Relaxed structures: F-43m TiPtSn(100) on I-42d CdSiAs2(101)

4 cells of TiPtSn(100) on 2 of CdSiAs2(101), with [010] along [010]; the film is strained by +0.4% and −4.5% in the plane and +2.3% along its normal. The learned potential PET-MAD placed the film on the substrate, for up to three pairs of terminations. DFT then relaxed up to 6 Å on each side of the interface, with the rest of the substrate held and the rest of the film rigid, and the same atoms of each slab alone.

The interface (40 As, 20 Cd, 32 Pt, 20 Si, 32 Sn and 32 Ti atoms), relaxed in r2SCAN+rVV10:
176
Lattice="5.8999 0 0 0 12.4103 0 0 0 64.8" pbc="T T F"
As 0.9 6.639 6.841
Cd 2.827 5.122 7.315
Cd 2.498 8.332 8.116
As 1.248 10.627 8.405
As 4.672 3.935 8.563
Si 0.032 5.946 8.913
As 1.67 1.82 9.325
Si 2.625 12.159 9.487
As 4.634 7.859 9.605
Si 3.009 3.571 10.247
Si 5.855 9.783 10.209
As 1.493 5.361 10.708
As 4.479 11.655 10.73
Cd 0.1 1.312 11.455
Cd 2.928 7.386 11.569
As 4.198 3.092 12.211
As 1.22 9.309 12.168
Cd 0 4.995 12.832
Cd 2.95 11.2 12.832
As 1.475 0.805 13.69
As 4.425 7.01 13.69
Si 2.95 2.593 14.129
Si 0 8.799 14.129
As 1.713 4.495 14.778
As 4.663 10.7 14.778
Si 0 0.192 15.427
Si 2.95 6.397 15.427
As 4.425 1.981 15.866
As 1.475 8.186 15.866
Cd 0 3.996 16.724
Cd 2.95 10.201 16.724
As 4.186 5.898 17.373
As 1.237 12.103 17.373
Cd 2.95 1.594 18.022
Cd 0 7.8 18.022
As 1.475 3.61 18.881
As 4.425 9.815 18.881
Si 2.95 5.398 19.32
Si 0 11.603 19.32
As 4.663 1.095 19.969
As 1.713 7.3 19.969
Si 0 2.997 20.617
Si 2.95 9.202 20.617
As 4.425 4.785 21.056
As 1.475 10.991 21.056
Cd 2.95 0.596 21.915
Cd 0 6.801 21.915
As 1.237 2.497 22.564
As 4.186 8.703 22.564
Cd 2.95 4.399 23.213
Cd 0 10.604 23.213
As 4.425 0.209 24.071
As 1.475 6.415 24.071
Si 0 1.998 24.51
Si 2.95 8.203 24.51
As 4.663 3.9 25.159
As 1.713 10.105 25.159
Si 0 5.802 25.808
Si 2.95 12.007 25.808
As 1.475 1.385 26.247
As 4.425 7.59 26.247
Cd 2.95 3.4 27.106
Cd 0 9.605 27.106
As 1.315 5.37 27.666
As 4.171 11.465 27.841
Cd 0.02 0.933 28.457
Cd 2.967 7.289 28.47
As 4.51 3.065 29.102
As 1.402 9.24 29.32
Si 0.039 4.921 29.555
Si 3.033 10.825 29.872
As 4.653 6.674 30.431
As 1.887 0.492 30.451
Si 2.847 2.671 30.766
Si 0.264 8.374 31.221
As 1.626 4.626 31.264
As 4.405 10.051 31.756
Cd 5.722 12.32 31.992
As 4.438 2.308 32.444
Cd 5.022 4.959 32.508
Pt 1.782 7.94 33.044
Pt 2.057 1.437 33.105
Sn 3.598 6.456 34.488
Ti 3.572 9.526 34.48
Sn 3.766 0.031 34.644
Ti 0.673 6.42 34.633
Sn 0.513 9.668 34.59
Ti 3.713 3.227 34.678
Sn 0.723 3.256 34.655
Ti 0.708 0.168 34.823
Pt 2.199 4.88 36.195
Pt 5.11 7.918 36.184
Pt 5.109 1.712 36.3
Pt 2.175 11.005 36.264
Sn 0.702 0.157 37.846
Ti 3.638 0.162 37.822
Ti 0.7 3.281 37.803
Sn 3.627 3.3 37.806
Sn 0.687 6.381 37.785
Ti 3.647 6.386 37.767
Ti 0.701 9.46 37.789
Sn 3.665 9.457 37.789
Pt 2.171 1.72 39.378
Pt 5.121 4.823 39.378
Pt 2.171 7.925 39.378
Pt 5.121 11.028 39.378
Ti 0.696 0.17 40.956
Sn 3.646 0.17 40.956
Sn 0.696 3.272 40.956
Ti 3.646 3.272 40.956
Ti 0.696 6.375 40.956
Sn 3.646 6.375 40.956
Sn 0.696 9.477 40.956
Ti 3.646 9.477 40.956
Pt 5.121 1.72 42.537
Pt 2.171 4.823 42.537
Pt 5.121 7.925 42.537
Pt 2.171 11.028 42.537
Sn 0.696 0.17 44.115
Ti 3.646 0.17 44.116
Ti 0.696 3.272 44.116
Sn 3.646 3.272 44.115
Sn 0.696 6.375 44.115
Ti 3.646 6.375 44.116
Ti 0.696 9.477 44.116
Sn 3.646 9.477 44.115
Pt 2.171 1.72 45.696
Pt 5.121 4.823 45.696
Pt 2.171 7.925 45.696
Pt 5.121 11.028 45.696
Ti 0.696 0.17 47.275
Sn 3.646 0.17 47.274
Sn 0.696 3.272 47.274
Ti 3.646 3.272 47.275
Ti 0.696 6.375 47.275
Sn 3.646 6.375 47.274
Sn 0.696 9.477 47.274
Ti 3.646 9.477 47.275
Pt 5.121 1.72 48.855
Pt 2.171 4.823 48.855
Pt 5.121 7.925 48.855
Pt 2.171 11.028 48.855
Sn 0.696 0.17 50.433
Ti 3.646 0.17 50.434
Ti 0.696 3.272 50.434
Sn 3.646 3.272 50.433
Sn 0.696 6.375 50.433
Ti 3.646 6.375 50.434
Ti 0.696 9.477 50.434
Sn 3.646 9.477 50.433
Pt 2.171 1.72 52.014
Pt 5.121 4.823 52.014
Pt 2.171 7.925 52.014
Pt 5.121 11.028 52.014
Ti 0.699 0.168 53.617
Sn 3.652 0.176 53.557
Sn 0.694 3.266 53.556
Ti 3.647 3.27 53.616
Ti 0.699 6.373 53.617
Sn 3.652 6.381 53.557
Sn 0.694 9.471 53.556
Ti 3.647 9.475 53.616
Pt 5.122 1.719 55.179
Pt 2.172 4.823 55.156
Pt 5.122 7.925 55.179
Pt 2.172 11.028 55.156
Ti 3.738 0.07 56.574
Ti 0.602 3.376 56.571
Ti 3.738 6.275 56.574
Ti 0.602 9.581 56.571
Sn 0.925 0.4 56.944
Sn 3.417 3.047 56.945
Sn 0.925 6.605 56.944
Sn 3.417 9.252 56.945
Pt 5.123 4.826 57.973
Pt 5.123 11.031 57.973

The strained slab of F-43m TiPtSn(100) alone (32 Pt, 32 Sn and 32 Ti atoms), relaxed in r2SCAN+rVV10:
96
Lattice="5.8999 0 0 0 12.4103 0 0 0 38.4" pbc="T T F"
Pt 2.145 1.721 6.887
Pt 2.146 7.927 6.887
Sn 0.479 3.456 8
Sn 3.812 6.192 8
Sn 0.48 9.662 8
Sn 3.811 12.397 8
Ti 0.721 0.235 8.273
Ti 3.57 3.207 8.273
Ti 0.721 6.441 8.272
Ti 3.571 9.413 8.273
Pt 2.146 4.824 9.748
Pt 2.146 11.029 9.749
Pt 5.096 1.722 9.767
Pt 5.096 7.927 9.767
Sn 0.672 0.165 11.333
Ti 3.619 0.172 11.287
Ti 0.673 3.272 11.287
Sn 3.62 3.278 11.333
Sn 0.672 6.37 11.333
Ti 3.619 6.377 11.287
Ti 0.673 9.477 11.287
Sn 3.62 9.483 11.333
Pt 2.146 1.721 12.886
Pt 5.095 4.824 12.886
Pt 2.146 7.926 12.886
Pt 5.095 11.029 12.886
Ti 0.671 0.171 14.464
Sn 3.62 0.171 14.463
Sn 0.67 3.273 14.463
Ti 3.621 3.274 14.464
Ti 0.671 6.376 14.464
Sn 3.62 6.376 14.463
Sn 0.67 9.478 14.463
Ti 3.621 9.479 14.464
Pt 5.095 1.721 16.045
Pt 2.146 4.824 16.045
Pt 5.095 7.926 16.045
Pt 2.146 11.029 16.045
Sn 0.67 0.171 17.623
Ti 3.621 0.171 17.623
Ti 0.671 3.274 17.623
Sn 3.62 3.273 17.623
Sn 0.67 6.376 17.623
Ti 3.621 6.376 17.623
Ti 0.671 9.479 17.623
Sn 3.62 9.478 17.623
Pt 2.146 1.721 19.204
Pt 5.095 4.824 19.204
Pt 2.146 7.926 19.204
Pt 5.095 11.029 19.204
Ti 0.671 0.171 20.783
Sn 3.62 0.171 20.782
Sn 0.67 3.273 20.782
Ti 3.621 3.274 20.783
Ti 0.671 6.376 20.783
Sn 3.62 6.376 20.782
Sn 0.67 9.478 20.782
Ti 3.621 9.479 20.783
Pt 5.095 1.721 22.363
Pt 2.146 4.824 22.363
Pt 5.095 7.926 22.363
Pt 2.146 11.029 22.363
Sn 0.67 0.171 23.941
Ti 3.621 0.171 23.942
Ti 0.671 3.274 23.942
Sn 3.62 3.273 23.941
Sn 0.67 6.376 23.941
Ti 3.621 6.376 23.942
Ti 0.671 9.479 23.942
Sn 3.62 9.478 23.941
Pt 2.146 1.721 25.522
Pt 5.095 4.824 25.522
Pt 2.146 7.926 25.522
Pt 5.095 11.029 25.522
Ti 0.673 0.169 27.125
Sn 3.626 0.178 27.065
Sn 0.668 3.267 27.064
Ti 3.621 3.271 27.124
Ti 0.673 6.375 27.125
Sn 3.626 6.383 27.065
Sn 0.668 9.472 27.064
Ti 3.621 9.476 27.124
Pt 5.096 1.721 28.687
Pt 2.147 4.824 28.663
Pt 5.096 7.926 28.687
Pt 2.147 11.029 28.663
Ti 3.712 0.071 30.082
Ti 0.576 3.377 30.079
Ti 3.712 6.276 30.082
Ti 0.576 9.582 30.079
Sn 0.899 0.401 30.452
Sn 3.391 3.048 30.453
Sn 0.899 6.606 30.452
Sn 3.391 9.253 30.453
Pt 5.097 4.827 31.481
Pt 5.097 11.032 31.481
